Relaxed structures from a DFT study of a Si dangling bond (backed by three Si) near the interface of HfO2 on Si(001)

They can include metastable forms and reference structures, such as a clean host or a free molecule. Learned potentials proposed many of the starting structures, and made any amorphous part.

A reaction's end (H4Hf39O90Si104, charge +1, net moment 1 μB), relaxed in r2SCAN:
237
Lattice="10.8885 0 0 0 10.8885 0 -0.3885 -0.5417 31.6355" pbc="T T T"
O 1.318 9.319 0.164
O 1.155 4.111 0.282
Si 7.625 8.311 0.349
Si 7.433 3.095 0.38
Si 0.149 10.45 0.381
Si 5.356 10.648 0.393
Si 2.373 3.041 0.517
Si 10.827 5.151 0.649
Si 5.839 4.9 0.669
Si 2.382 8.19 0.68
Si 6.723 1.276 1.627
Si 1.207 1.289 1.659
Si 9.319 9.424 1.657
Si 9.194 3.948 1.803
Si 3.942 4.116 1.877
Si 6.675 6.734 1.865
Si 3.916 9.482 1.874
Si 1.119 6.714 1.954
H 5.578 1.486 2.743
Si 10.67 2.599 3.079
Si 8.037 10.825 3.081
Si 2.527 0.004 3.158
Si 8.058 5.43 3.235
Si 5.272 8.087 3.197
Si 10.619 8.126 3.182
Si 2.561 5.425 3.266
Si 5.035 2.822 3.447
Si 9.35 1.288 4.51
Si 1.136 4 4.492
Si 1.139 9.506 4.502
Si 6.636 9.505 4.486
Si 6.661 4.075 4.584
Si 3.896 6.788 4.603
Si 9.354 6.783 4.62
Si 3.781 1.299 4.677
Si 5.271 -0.05 5.902
Si 10.681 -0.052 5.909
Si 7.999 2.654 5.901
Si 5.248 5.407 5.947
Si 10.73 5.391 5.907
Si 2.503 8.154 5.904
Si 7.963 8.16 5.914
Si 2.443 2.702 5.97
Si 1.116 1.315 7.298
Si 6.618 1.316 7.276
Si 3.869 4.046 7.297
Si 9.35 4.04 7.251
Si 1.18 6.762 7.284
Si 6.615 6.793 7.273
Si 3.889 9.492 7.255
Si 9.326 9.49 7.291
Si 2.531 -0.032 8.612
Si 5.25 2.678 8.644
Si 7.994 5.42 8.6
Si 5.235 8.13 8.633
Si 10.691 8.12 8.647
Si 7.97 -0.039 8.666
Si 10.68 2.696 8.654
Si 2.535 5.415 8.679
Si 3.865 1.317 9.995
Si 9.333 1.344 10.008
Si 1.159 4.04 10.025
Si 6.632 4.078 9.957
Si 9.334 6.749 10.006
Si 3.912 6.774 10.023
Si 1.189 9.494 9.973
Si 6.581 9.483 10.009
Si 10.738 -0.011 11.334
Si 7.991 2.749 11.342
Si 5.208 -0.04 11.377
Si 2.526 2.672 11.394
Si 5.286 5.397 11.37
Si 10.702 5.408 11.403
Si 2.541 8.148 11.361
Si 7.928 8.085 11.358
Si 6.561 1.424 12.618
Si 9.341 9.487 12.58
Si 3.923 4.031 12.714
Si 1.226 6.765 12.716
Si 1.176 1.319 12.785
Si 9.344 4.058 12.784
Si 6.608 6.726 12.797
Si 3.862 9.483 12.777
Si 7.978 0.045 13.821
Si 10.678 8.148 13.967
Si 5.263 2.699 14.137
Si 2.634 5.414 14.098
Si 5.201 8.084 14.142
Si 2.527 -0.034 14.193
Si -0.146 2.724 14.165
Si 7.978 5.37 14.21
Si 6.658 9.597 15.143
Si 9.229 1.326 15.309
Si 9.451 6.766 15.408
Si 1.108 9.42 15.436
Si 3.951 1.307 15.543
Si 1.289 4.093 15.5
Si 6.583 4.027 15.609
Si 3.909 6.726 15.637
Si 8.094 8.352 16.455
Si 10.316 -0.282 16.574
Si 0.326 5.869 16.732
Si 1.977 7.624 16.671
Si 5.54 -0.01 16.762
Si 7.675 2.302 16.802
Si 2.894 2.963 16.888
Si 5.13 5.21 17.115
O 9.163 9.49 17.191
O 6.624 1.115 17.316
O 6.948 7.654 17.318
O 4.011 4.023 17.535
O 10.582 0.42 18.031
H 8.37 2.844 17.993
O 4.986 9.896 17.951
H 2.174 8.048 18.074
O 2.321 2.298 18.25
O -0.015 5.404 18.231
O 5.716 5.759 18.535
Hf 5.974 7.999 19.066
Hf 9.23 10.235 19.334
O 7.73 8.971 19.393
Hf 1.003 1.402 19.485
O 1.678 10.297 19.545
O 3.913 7.896 19.583
Hf 3.682 10.01 19.723
O 10.578 2.841 19.786
O 8.582 6.142 19.842
O 8.091 0.909 19.882
O 4.349 1.068 19.926
O 5.997 3.019 20.034
Hf 10.121 4.858 19.995
Hf 3.968 3.174 20.258
O 10.126 8.743 20.312
O 2.503 4.561 20.492
Hf 6.849 4.95 20.473
O 5.511 9.723 20.611
O 8.523 3.778 20.691
O 10.494 0.379 20.794
Hf 6.26 0.893 20.786
O 6.53 7.121 20.756
O 2.108 1.98 21.072
O 4.836 5.059 21.076
Hf 3.354 6.622 21.157
Hf 8.398 7.854 21.184
Hf 9.222 2.006 21.409
Hf 0.873 9.583 21.492
O 0.369 5.288 21.551
O 1.543 7.653 21.582
O 2.966 10.075 21.642
O 7.662 9.898 21.87
O 7.319 1.937 22.199
O 4.079 2.874 22.265
Hf 1.676 3.823 22.302
O 4.439 7.682 22.339
O 9.162 6.358 22.414
O 6.926 4.942 22.513
O 5.256 0.456 22.646
O -0.206 2.836 22.565
Hf 3.211 0.863 22.773
Hf 5.722 9.124 22.774
O 3.056 5.442 22.944
O 10.217 8.749 22.86
Hf 0.186 6.779 23.012
O 7.444 7.975 23.246
O 1.106 -0.222 23.264
Hf 5.04 4.539 23.251
O 9.249 0.784 23.4
O 2.059 2.276 23.69
Hf 8.647 9.77 23.726
Hf 7.871 6.019 24.03
Hf 0.231 1.495 24.107
Hf 6.813 1.499 24.122
O 0.888 5.053 24.068
O 1.663 7.747 24.347
O 6.004 3.257 24.427
O 6.72 10.367 24.422
O 3.331 -0.233 24.513
O 5.762 6.011 24.518
O 9.962 6.67 24.842
O 5.001 8.621 24.764
Hf 2.642 6.011 24.966
O 3.7 4.264 25.108
O 8.579 4.434 25.227
Hf 1.689 9.591 25.284
O 5.167 1.342 25.615
O 0.283 2.878 25.554
O 8.902 9.635 25.712
O 0.756 0.415 25.804
O 8.029 1.53 25.777
Hf 10.552 4.822 25.782
O 7.686 7.065 25.842
Hf 4.802 10.292 25.939
Hf 5.707 7.273 26.098
Hf 4.427 3.011 26.423
O 3.689 6.873 26.483
O 1.444 5.687 26.563
Hf 9.441 7.787 26.579
O 0.387 8.72 26.741
O 3.076 9.523 26.805
Hf 7.843 3.304 26.869
O 5.985 4.195 26.914
O 6.264 9.204 27.058
Hf 8.055 -0.129 27.335
O 2.551 2.707 27.348
Hf 0.519 1.845 27.376
O 9.819 3.406 27.374
O 9.929 6.012 27.519
O 9.861 0.514 27.871
O 4.556 0.332 27.985
O 7.157 1.707 28.044
Hf 2.395 6.709 28.134
O 6.151 6.731 28.1
O 8.941 8.915 28.219
O 1.472 0.245 28.566
O 3.724 5.295 28.638
Hf -0.019 9.73 28.686
O 4.779 2.959 28.783
O 7.867 4.345 28.756
Hf 3.172 9.98 28.843
Hf 5.9 4.898 28.9
Hf 10.145 4.654 29.029
O 1.674 8.493 29.024
O 0.582 3.005 29.099
O 6.969 -0.456 29.212
Hf 2.561 3.642 29.152
O 1.258 5.397 29.198
O 4.375 8.409 29.2
Hf 6.361 8.474 29.165
Hf 5.742 1.206 29.34
O 7.492 7.31 30.46
O 10.219 10.238 30.509
O 4.409 -0.082 30.639
O 2.789 2.435 30.748
O 5.288 4.933 30.802
O 9.79 5.151 30.916
H 2.67 6.977 31.173
O 6.058 8.934 31.552
